Relaxed point defects in Al2GeTe (I-42d)

Each is one defect in a periodic cell, named by the atoms that it adds and removes. Nearby atoms may have rearranged, and its site needn't be the most stable one. Unless it was free, the lattice is the bulk crystal's, which may come from another functional.

One Al vacancy (Al31Ge16Te16, net moment 1 μB), relaxed in r2SCAN+rVV10:
63
Lattice="-11.9267 0 0 0 -11.9267 0 17.8901 17.8901 11.9243" pbc="T T T"
Ge -5.977 -5.966 0
Te -8.926 -2.971 0.023
Te -2.96 -2.972 0.018
Ge -5.994 -0.002 0.017
Te -9.094 -9.027 0.105
Al -7.255 -7.528 1.402
Al -1.227 -7.438 1.391
Al -4.74 -4.473 1.491
Al 1.24 -4.473 1.491
Al -4.754 1.491 1.491
Al -1.227 -1.507 1.59
Al -7.255 -1.417 1.579
Te 2.832 0.082 2.876
Te -2.96 -5.973 2.963
Te 3.001 -5.974 2.958
Ge -5.977 -2.979 2.981
Ge 0.052 -2.994 3.028
Te -3.013 -0.021 3.001
Ge -5.994 2.983 2.964
Ge -0.159 3.051 3.071
Al 1.599 -1.711 4.432
Al 4.425 1.662 4.382
Al -4.474 4.199 4.436
Al -1.47 -4.23 4.477
Al 4.479 -4.228 4.476
Al -4.488 -1.781 4.498
Al -1.514 1.634 4.525
Al 1.548 4.197 4.45
Te 5.966 0.005 5.948
Ge 3.028 2.952 5.936
Te 0.04 -0.035 5.973
Ge -2.971 3.008 5.963
Te 0.023 5.935 5.954
Te 5.988 5.953 5.954
Ge -2.964 8.929 5.971
Ge 2.999 8.939 5.976
Al 1.762 1.507 7.444
Al 7.719 1.485 7.443
Al 4.24 4.464 7.433
Al 4.237 10.446 7.446
Al 10.204 4.481 7.472
Al 7.725 7.438 7.461
Al 1.756 7.46 7.463
Al 10.2 10.426 7.459
Ge 2.992 5.937 8.942
Te 6.003 8.98 8.932
Ge 2.999 11.943 8.935
Ge 8.963 11.933 8.929
Te 5.987 3.01 8.952
Te 11.951 2.992 8.952
Ge 8.992 5.993 8.969
Te 11.929 8.94 8.957
Al 4.449 7.311 10.381
Al 13.402 10.726 10.408
Al 4.493 13.175 10.428
Al 10.442 13.173 10.429
Al 7.512 4.748 10.455
Al 13.416 4.746 10.469
Al 10.388 7.283 10.523
Al 7.562 10.656 10.474
Ge 17.731 5.894 11.835
Te 14.878 8.966 11.904
Ge 6.015 11.939 11.878
